Relaxed structures: P63/mmc Zr(10-10) on Cmcm TiSi2(010)

3 cells of Zr(10-10) on 4 of TiSi2(010), with [0001] along [10-1]; the film is strained by +3.3% and −2.6% in the plane and −0.6% along its normal. The learned potential PET-MAD placed the film on the substrate, for up to three pairs of terminations. DFT then relaxed up to 6 Å on each side of the interface, with the rest of the substrate held and the rest of the film rigid, and the same atoms of each slab alone.

The interface (Si32Ti16Zr30), relaxed in r2SCAN+rVV10:
78
Lattice="3.5224 3.5634 0 -7.0448 7.1268 0 0 0 38.4" pbc="T T F"
Ti -0.003 0.891 6.785
Ti -3.526 4.454 6.785
Ti -0.003 4.454 6.785
Ti -3.526 8.017 6.785
Si -1.764 2.673 6.968
Si 1.758 2.673 6.968
Si -5.287 6.236 6.968
Si -1.764 6.236 6.968
Si -1.762 4.453 8.696
Si 1.76 4.453 8.696
Si -5.284 8.016 8.696
Si -1.762 8.016 8.696
Ti 0.001 2.67 9.365
Ti -3.522 6.234 9.365
Ti 0.001 6.234 9.365
Ti -3.522 9.797 9.365
Si 0 0.891 11.318
Si -1.761 2.673 11.325
Si 1.761 2.673 11.325
Si -3.522 4.454 11.318
Si 0 4.454 11.318
Si -5.284 6.236 11.325
Si -1.761 6.236 11.325
Si -3.522 8.018 11.318
Ti -1.761 4.454 13.305
Ti 1.761 4.454 13.305
Ti -5.284 8.018 13.305
Ti -1.761 8.018 13.305
Si 0.011 2.667 13.915
Si -3.526 6.246 13.862
Si 0.004 6.225 13.862
Si -3.533 9.804 13.915
Si -3.522 4.454 15.43
Si 0.001 0.89 15.529
Si 0.012 4.453 15.497
Si -3.533 8.018 15.497
Ti -1.76 6.236 15.938
Ti -1.753 2.668 16.044
Ti -5.29 6.24 16.044
Ti 1.762 2.672 16.255
Si -1.803 4.485 17.945
Si -1.715 7.986 17.945
Si -3.486 6.195 17.962
Si -0.032 6.277 17.962
Si -0.143 2.74 18.214
Si 1.69 4.594 18.21
Si -5.208 7.876 18.21
Si -3.375 9.731 18.215
Zr 1.763 2.672 20.168
Zr -3.52 4.454 20.239
Zr -0.445 4.896 20.212
Zr -3.072 7.575 20.213
Zr -1.122 2.017 20.806
Zr -5.925 6.898 20.808
Zr -1.756 6.232 22.711
Zr 0.602 3.845 22.89
Zr -4.115 8.621 22.89
Zr -2.389 3.306 23.458
Zr -4.649 5.599 23.455
Zr 0.003 0.889 23.642
Zr 1.766 2.669 25.534
Zr -0.582 5.044 25.534
Zr -2.93 7.42 25.534
Zr -1.171 2.079 26.394
Zr -3.52 4.454 26.394
Zr -5.868 6.83 26.394
Zr 0.604 3.85 28.325
Zr -1.745 6.226 28.325
Zr -4.093 8.602 28.325
Zr 0.012 0.883 29.105
Zr -2.336 3.259 29.105
Zr -4.684 5.635 29.105
Zr 1.779 2.67 30.994
Zr -0.569 5.046 30.994
Zr -2.917 7.421 30.994
Zr -1.158 2.079 31.726
Zr -3.506 4.455 31.726
Zr -5.854 6.83 31.726

The strained slab of P63/mmc Zr(10-10) alone (Zr30), relaxed in r2SCAN+rVV10:
30
Lattice="3.5224 3.5634 0 -7.0448 7.1268 0 0 0 25.6" pbc="T T F"
Zr 1.765 2.665 6.872
Zr -0.579 5.036 6.873
Zr -2.932 7.418 6.873
Zr -1.167 2.069 7.695
Zr -3.516 4.445 7.698
Zr -5.867 6.823 7.696
Zr 0.594 3.852 9.593
Zr -1.754 6.227 9.593
Zr -4.103 8.604 9.593
Zr 0.006 0.883 10.454
Zr -2.343 3.26 10.453
Zr -4.69 5.634 10.452
Zr 1.768 2.664 12.376
Zr -0.58 5.04 12.376
Zr -2.928 7.416 12.376
Zr -1.17 2.074 13.236
Zr -3.518 4.45 13.236
Zr -5.866 6.826 13.236
Zr 0.605 3.846 15.166
Zr -1.743 6.222 15.166
Zr -4.091 8.597 15.166
Zr 0.014 0.879 15.947
Zr -2.334 3.255 15.947
Zr -4.683 5.63 15.947
Zr 1.781 2.666 17.835
Zr -0.567 5.042 17.835
Zr -2.915 7.417 17.835
Zr -1.156 2.075 18.567
Zr -3.505 4.45 18.567
Zr -5.853 6.826 18.567

The interface (Si32Ti16Zr30), relaxed in r2SCAN+rVV10:
78
Lattice="3.5224 3.5634 0 -7.0448 7.1268 0 0 0 38.4" pbc="T T F"
Si -1.76 4.452 6.514
Si 1.762 4.452 6.514
Si -5.283 8.015 6.514
Si -1.76 8.015 6.514
Ti 0 2.671 7.104
Ti -3.522 6.235 7.104
Ti 0 6.235 7.104
Ti -3.522 9.798 7.104
Si 0.002 0.893 9.056
Si -1.76 2.675 9.078
Si 1.763 2.675 9.078
Si -3.52 4.457 9.056
Si 0.002 4.457 9.056
Si -5.282 6.238 9.078
Si -1.76 6.238 9.078
Si -3.52 8.02 9.056
Ti -1.761 4.454 11.074
Ti 1.761 4.454 11.074
Ti -5.283 8.018 11.074
Ti -1.761 8.018 11.074
Si 0 2.673 11.646
Si -3.522 6.236 11.646
Si 0 6.236 11.646
Si -3.522 9.799 11.646
Si 0 0.891 13.222
Si -3.522 4.454 13.222
Si 0 4.454 13.222
Si -3.522 8.018 13.222
Ti -1.764 2.673 13.802
Ti 1.755 2.672 13.789
Ti -5.278 6.237 13.79
Ti -1.759 6.236 13.803
Si 0 2.673 15.834
Si -1.761 4.454 15.827
Si 1.759 4.451 15.805
Si -3.523 6.235 15.834
Si 0 6.236 15.836
Si -5.284 8.017 15.8
Si -1.759 8.02 15.806
Si -3.523 9.799 15.791
Ti -0.009 0.838 17.744
Ti -3.514 8.07 17.747
Ti -3.525 4.436 17.799
Ti 0.003 4.472 17.799
Si -1.733 2.627 18.535
Si -1.788 6.281 18.534
Si 1.605 2.521 18.606
Si -5.131 6.386 18.607
Zr 2.358 4.124 20.436
Zr -2.351 8.343 20.441
Zr 0 6.232 20.566
Zr -0.329 3.236 20.802
Zr -3.192 5.67 20.801
Zr -5.283 8.017 20.916
Zr 1.19 5.048 23.096
Zr -1.185 7.408 23.097
Zr -3.522 9.793 23.055
Zr -1.761 4.449 23.719
Zr 0.598 2.062 23.786
Zr -4.122 6.834 23.784
Zr 2.35 3.851 25.784
Zr 0.002 6.227 25.784
Zr -2.347 8.603 25.784
Zr -0.588 3.261 26.644
Zr -2.936 5.637 26.644
Zr -5.284 8.013 26.644
Zr 1.187 5.033 28.575
Zr -1.161 7.409 28.575
Zr -3.51 9.784 28.575
Zr 0.596 2.066 29.355
Zr -1.752 4.441 29.355
Zr -4.101 6.817 29.355
Zr 2.363 3.853 31.244
Zr 0.015 6.228 31.244
Zr -2.334 8.604 31.244
Zr -0.575 3.262 31.976
Zr -2.923 5.637 31.976
Zr -5.271 8.013 31.976

The interface (Si32Ti16Zr30), relaxed in r2SCAN+rVV10:
78
Lattice="3.5224 3.5634 0 -7.0448 7.1268 0 0 0 38.4" pbc="T T F"
Si -0.004 0.892 6.722
Si -1.763 2.679 6.738
Si 1.759 2.679 6.738
Si -3.527 4.456 6.722
Si -0.005 4.456 6.722
Si -5.285 6.242 6.738
Si -1.763 6.242 6.738
Si -3.527 8.019 6.722
Ti -1.764 4.455 8.752
Ti 1.759 4.455 8.752
Ti -5.286 8.019 8.752
Ti -1.764 8.019 8.752
Si -0.003 2.674 9.239
Si -3.525 6.238 9.239
Si -0.003 6.238 9.239
Si -3.525 9.801 9.239
Si 0 0.89 10.856
Si -3.523 4.454 10.856
Si 0 4.454 10.856
Si -3.523 8.017 10.856
Ti -1.761 2.673 11.476
Ti 1.761 2.673 11.476
Ti -5.284 6.236 11.476
Ti -1.761 6.236 11.476
Si 0 2.676 13.48
Si -1.762 4.455 13.473
Si 1.761 4.465 13.466
Si -3.524 6.226 13.486
Si -0.002 6.239 13.486
Si -5.282 8.017 13.464
Si -1.764 8.012 13.467
Si -3.521 9.801 13.48
Ti 0.003 0.899 15.45
Ti -3.542 4.443 15.453
Ti 0.003 4.461 15.454
Ti -3.51 8.012 15.459
Si 1.767 2.692 16.07
Si -5.277 6.202 16.125
Si -1.767 2.731 16.186
Si -1.772 6.195 16.196
Si -5.234 8.037 17.619
Si 1.698 4.424 17.693
Si -1.847 8.015 17.896
Si -1.651 4.468 18.104
Ti -3.556 6.171 18.125
Ti 0.022 6.331 18.124
Ti -0.026 2.54 18.172
Ti -3.489 9.909 18.187
Zr -4.542 8.337 20.226
Zr 0.702 4.182 20.258
Zr -1.84 6.222 20.497
Zr -5.048 5.531 20.73
Zr -2.231 3.341 20.814
Zr -0.11 0.863 21.016
Zr -3.105 7.471 22.929
Zr 1.663 2.679 22.976
Zr -0.63 5.012 22.964
Zr -3.63 4.458 23.567
Zr -1.285 2.065 23.744
Zr -5.945 6.84 23.731
Zr 0.488 3.86 25.677
Zr -1.86 6.236 25.677
Zr -4.208 8.612 25.677
Zr -0.102 0.895 26.537
Zr -2.45 3.27 26.537
Zr -4.798 5.646 26.537
Zr 1.673 2.666 28.468
Zr -0.675 5.042 28.468
Zr -3.023 7.418 28.468
Zr -1.266 2.075 29.248
Zr -3.615 4.45 29.248
Zr -5.963 6.826 29.248
Zr 0.501 3.862 31.137
Zr -1.847 6.237 31.137
Zr -4.196 8.613 31.137
Zr -0.088 0.895 31.869
Zr -2.437 3.271 31.869
Zr -4.785 5.646 31.869
